Relaxed structures from a DFT study of these cases:
- the reaction Mg* + CH3CN(g) → Mg(CH3CN)* at a top Mg atom (originally bonded to 5 Cl) on MgCl2(10-14)
- the reaction Mg(CH3CN)* + 2 Cl* → Mg vacancy + MgCl2(CH3CN)(g) at a top Mg atom (originally bonded to 5 Cl) on MgCl2(10-14)
- the reaction Mg* + 2 Cl* → Mg vacancy + MgCl2(g) at a top Mg atom (originally bonded to 5 Cl) on MgCl2(10-14)
- the reaction Mg* + 2 Cl* + CH3CN(g) → Mg vacancy + MgCl2(CH3CN)(g) at a top Mg atom (originally bonded to 5 Cl) on MgCl2(10-14)
- the etch reaction MgCl2(s) + CH3CN(g) → MgCl2(CH3CN)(g) of bulk MgCl2 (R-3m)
- a top Mg atom (originally bonded to 5 Cl) carrying 1 CH3CN on MgCl2(10-14)

They can include metastable forms and reference structures, such as a clean host or a free molecule. Learned potentials proposed many of the starting structures, and made any amorphous part.

A slab (2 C, 48 Cl, 3 H, 24 Mg and 1 N atoms), relaxed in r2SCAN+rVV10 with the first 18 atoms held:
78
Lattice="13.0282 0 0 -5.1109 11.9838 0 0 0 27.5" pbc="T T F"
Cl 9.892 1.832 6.002
Cl 6.869 3.83 6.003
Cl 3.846 5.826 6.003
Cl 0.823 7.823 6.002
Cl -2.2 9.82 6
Cl 7.805 11.818 6
Cl 5.068 1.102 6.438
Cl 2.045 3.099 6.439
Cl -0.978 5.096 6.438
Cl 9.027 7.093 6.437
Cl 6.004 9.091 6.437
Cl 2.981 11.088 6.437
Mg 7.574 1.609 6.532
Mg 4.551 3.606 6.533
Mg 1.528 5.603 6.533
Mg -1.496 7.6 6.531
Mg 8.51 9.597 6.531
Mg 5.486 11.595 6.531
Mg 4.965 0.941 8.918
Mg 1.929 2.926 8.917
Mg -1.091 4.925 8.925
Mg 8.913 6.92 8.916
Mg 5.897 8.932 8.917
Mg 2.878 10.932 8.921
Cl 2.515 0.504 8.966
Cl 7.438 1.396 8.96
Cl -0.529 2.502 8.986
Cl 4.406 3.389 8.955
Cl 9.488 4.492 8.986
Cl 1.381 5.381 8.957
Cl 6.456 6.508 8.965
Cl -1.641 7.378 8.956
Cl 3.442 8.508 8.972
Cl 8.368 9.378 8.954
Cl 0.425 10.5 8.972
Cl 5.346 11.386 8.96
Cl 4.903 0.846 11.434
Cl 1.884 2.837 11.419
Cl 6.93 3.973 11.443
Cl -1.145 4.843 11.441
Cl 8.849 6.842 11.419
Cl 5.833 8.839 11.434
Cl 2.814 10.835 11.439
Cl 7.914 11.931 11.444
Mg 2.454 0.419 11.479
Mg -0.591 2.405 11.505
Mg 9.423 4.395 11.504
Cl 3.914 5.97 11.458
Mg 6.402 6.419 11.48
Cl 0.909 7.953 11.471
Mg 3.387 8.423 11.483
Cl -2.095 9.938 11.458
Mg 0.371 10.415 11.482
Cl 9.99 1.978 11.663
Mg 6.805 3.772 13.865
Mg 3.794 5.767 13.877
Mg 0.794 7.781 13.89
Mg -2.236 9.749 13.878
Mg 7.775 11.739 13.866
Cl 2.383 0.242 13.972
Cl -0.507 2.254 13.957
Cl 9.251 4.413 13.957
Cl 6.268 6.283 13.973
Cl 3.28 8.265 13.979
Cl 0.268 10.255 13.979
Mg 9.897 1.845 14.25
Cl 7.506 1.582 14.438
Cl 4.477 3.549 14.415
Cl 8.483 9.51 14.419
Cl 5.485 11.527 14.438
Cl 1.477 5.564 14.509
Cl -1.513 7.54 14.513
N 10.381 2.57 16.227
C 10.972 3.451 16.672
H -0.289 4.52 16.713
H -1.766 5.496 16.759
C -1.297 4.582 17.13
H -1.248 4.604 18.217

A slab (2 C, 48 Cl, 3 H, 24 Mg and 1 N atoms), relaxed in r2SCAN+rVV10 with the first 18 atoms held:
78
Lattice="13.0282 0 0 -5.1109 11.9838 0 0 0 27.5" pbc="T T F"
Cl 9.892 1.832 6.002
Cl 6.869 3.83 6.003
Cl 3.846 5.826 6.003
Cl 0.823 7.823 6.002
Cl -2.2 9.82 6
Cl 7.805 11.818 6
Cl 5.068 1.102 6.438
Cl 2.045 3.099 6.439
Cl -0.978 5.096 6.438
Cl 9.027 7.093 6.437
Cl 6.004 9.091 6.437
Cl 2.981 11.088 6.437
Mg 7.574 1.609 6.532
Mg 4.551 3.606 6.533
Mg 1.528 5.603 6.533
Mg -1.496 7.6 6.531
Mg 8.51 9.597 6.531
Mg 5.486 11.595 6.531
Mg 4.962 0.94 8.917
Mg 1.927 2.928 8.92
Mg -1.092 4.924 8.928
Mg 8.916 6.918 8.919
Mg 5.896 8.93 8.915
Mg 2.875 10.928 8.919
Cl 2.512 0.508 8.963
Cl 7.435 1.394 8.959
Cl -0.527 2.505 8.989
Cl 4.403 3.388 8.957
Cl 9.489 4.494 8.989
Cl 1.379 5.38 8.959
Cl 6.46 6.506 8.963
Cl -1.642 7.376 8.958
Cl 3.443 8.504 8.967
Cl 8.367 9.375 8.955
Cl 0.423 10.499 8.967
Cl 5.344 11.382 8.959
Cl 4.898 0.842 11.433
Cl 1.877 2.834 11.432
Cl 6.935 3.969 11.426
Cl 3.917 5.961 11.441
Cl 8.849 6.835 11.432
Cl 0.907 7.95 11.446
Cl 5.831 8.832 11.432
Cl -2.103 9.939 11.44
Cl 2.809 10.829 11.435
Cl 7.909 11.933 11.427
Mg 2.45 0.417 11.476
Mg -0.593 2.406 11.516
Mg 9.424 4.395 11.515
Cl -1.149 4.838 11.453
Mg 6.401 6.414 11.476
Mg 3.382 8.417 11.479
Mg 0.366 10.41 11.479
Cl 9.985 1.971 11.609
Mg 6.792 3.734 13.837
Mg 7.749 11.709 13.838
Mg 3.779 5.743 13.857
Mg 0.768 7.739 13.86
Mg -2.249 9.726 13.856
Cl 2.361 0.226 13.964
Cl -0.574 2.217 13.984
Cl 9.243 4.339 13.984
Cl 6.261 6.256 13.964
Cl 3.262 8.244 13.971
Cl 0.254 10.232 13.971
Mg 9.861 1.782 14.155
Cl 7.461 1.514 14.335
Cl 5.446 11.453 14.336
Cl 4.475 3.53 14.425
Cl 1.466 5.526 14.448
Cl -1.542 7.512 14.443
Cl 8.471 9.498 14.426
N 10.17 2.259 16.215
C 10.448 2.704 17.235
C 10.806 3.284 18.504
H 10.559 4.346 18.498
H -1.151 3.169 18.668
H 10.262 2.79 19.308

A molecule (2 C, 2 Cl, 3 H, 1 Mg and 1 N atoms), relaxed in r2SCAN+rVV10:
9
pbc="F F F"
Mg 0.259 -2.003 -1.715
Cl -0.373 -1.23 -3.685
Cl 1.002 -3.771 -0.623
N 0.071 -0.428 -0.342
C -0.048 0.443 0.395
C -0.199 1.537 1.317
H 0.684 2.174 1.276
H -0.319 1.153 2.33
H -1.077 2.125 1.046
